Relaxed surfaces of Pd3Bi2S2 (I213)

Miller indices refer to the conventional cell with roughly a = 8.3 Å. A slab's termination, or an adsorbate's site, needn't be the most stable one. Unless it was free, the lattice is the bulk crystal's, which may come from another functional.

A (111) slab (12 Bi, 18 Pd and 12 S atoms), relaxed in RPBE with the first 18 atoms held:
42
Lattice="12.0926 0 0 6.0463 10.4725 0 0 0 22.3548" pbc="T T F"
S 8.77 1.572 9.698
S 3.023 2.092 9.698
S 6.346 6.809 9.698
S 12.093 6.982 10.188
Pd 4.717 0.978 10.906
Pd 8.887 3.596 10.906
Pd 4.535 5.899 10.906
Bi 12.035 3.458 11.032
Bi 15.173 8.694 11.032
Bi 9.069 8.793 11.032
Bi 6.046 3.491 11.125
Pd 10.399 0.768 11.204
Pd 1.512 1.083 11.204
Pd 6.228 8.622 11.204
S 14.816 5.063 12.167
S 9.069 5.582 12.167
S 12.392 10.299 12.167
S 0 0 12.656
S 11.672 3.823 6.964
S 15.039 8.197 6.964
S 9.567 8.925 6.964
Bi 9.509 5.004 8.064
Bi 15.097 5.733 8.064
Bi 11.671 10.208 8.064
Pd 2.85 0.019 8.642
Pd 10.651 2.458 8.642
Pd 4.638 7.995 8.642
Bi 0 0 8.665
Pd 12.265 5.187 8.79
Pd 10.452 7.73 8.79
Pd 13.561 8.028 8.79
Bi 12.093 6.982 13.057
Pd 10.75 4.5 13.255
Pd 14.913 7.06 13.255
Pd 10.615 9.385 13.255
Bi 3.298 1.498 13.451
Pd 6.309 1.71 13.495
Bi 9.146 2.107 13.451
Pd 4.372 4.154 13.495
Pd 7.457 4.609 13.495
Bi 5.695 6.868 13.451
S 6.046 3.491 15.03

A (111) slab (12 Bi, 18 Pd and 12 S atoms), relaxed in RPBE with the first 25 atoms held:
42
Lattice="12.0926 0 0 6.0463 10.4725 0 0 0 22.3548" pbc="T T F"
S 6.046 3.491 6.075
Pd 6.309 1.71 7.61
Pd 4.372 4.154 7.61
Pd 7.457 4.609 7.61
Bi 3.298 1.498 7.654
Bi 9.146 2.107 7.654
Bi 5.695 6.868 7.654
Pd 10.75 4.5 7.85
Pd 14.913 7.06 7.85
Pd 10.615 9.385 7.85
Bi 12.093 6.982 8.048
S 0 0 8.448
S 14.816 5.063 8.938
S 9.069 5.582 8.938
S 12.392 10.299 8.938
Pd 10.399 0.768 9.901
Pd 1.512 1.083 9.901
Pd 6.228 8.622 9.901
Bi 6.046 3.491 9.979
Bi 12.035 3.458 10.073
Bi 15.173 8.694 10.073
Bi 9.069 8.793 10.073
Pd 4.717 0.978 10.198
Pd 8.887 3.596 10.198
Pd 4.535 5.899 10.198
S 12.093 6.982 10.706
S 8.742 1.543 11.381
S 3.012 2.13 11.381
S 6.385 6.799 11.381
Pd 12.261 5.236 12.204
Pd 10.496 7.709 12.204
Pd 13.52 8 12.204
Bi 0 0 12.43
Pd 2.856 0.067 12.462
Pd 10.606 2.439 12.462
Pd 4.677 7.966 12.462
Bi 9.495 5.022 12.946
Bi 15.088 5.712 12.946
Bi 11.694 10.211 12.946
S 11.687 3.876 14.034
S 14.985 8.184 14.034
S 9.605 8.886 14.034

A (111) slab with CO added as an adsorbate (12 Bi, 1 C, 1 O, 18 Pd and 12 S atoms), relaxed in RPBE with the first 27 atoms held:
44
Lattice="12.0926 0 0 6.0463 10.4725 0 0 0 22.3548" pbc="T T F"
S 11.672 3.823 5.714
S 15.039 8.197 5.714
S 9.567 8.925 5.714
Bi 9.509 5.004 6.814
Bi 15.097 5.733 6.814
Bi 11.671 10.208 6.814
Bi 0 0 7.415
Pd 2.85 0.019 7.392
Pd 10.651 2.458 7.392
Pd 4.638 7.995 7.392
Pd 12.265 5.187 7.54
Pd 10.452 7.73 7.54
Pd 13.561 8.028 7.54
S 8.77 1.572 8.448
S 3.023 2.092 8.448
S 6.346 6.809 8.448
S 12.093 6.982 8.938
Pd 4.717 0.978 9.656
Pd 8.887 3.596 9.656
Pd 4.535 5.899 9.656
Bi 12.035 3.458 9.782
Bi 15.173 8.694 9.782
Bi 9.069 8.793 9.782
Bi 6.046 3.491 9.875
Pd 10.399 0.768 9.954
Pd 1.512 1.083 9.954
Pd 6.228 8.622 9.954
S 14.79 4.848 10.738
S 8.892 5.753 10.684
S 12.548 10.332 10.773
S 12.09 0.004 11.437
Pd 10.59 4.664 11.819
Bi 12.19 6.927 11.767
Pd 14.943 6.879 11.853
Bi 3.37 1.602 12.138
Pd 10.846 9.456 12.127
Pd 6.393 1.708 12.203
Bi 9.212 2.195 12.206
Pd 4.404 4.191 12.178
Pd 7.445 4.706 12.153
Bi 5.662 6.935 12.216
C 9.667 8.818 13.489
S 6.096 3.521 13.698
O 8.998 8.435 14.349
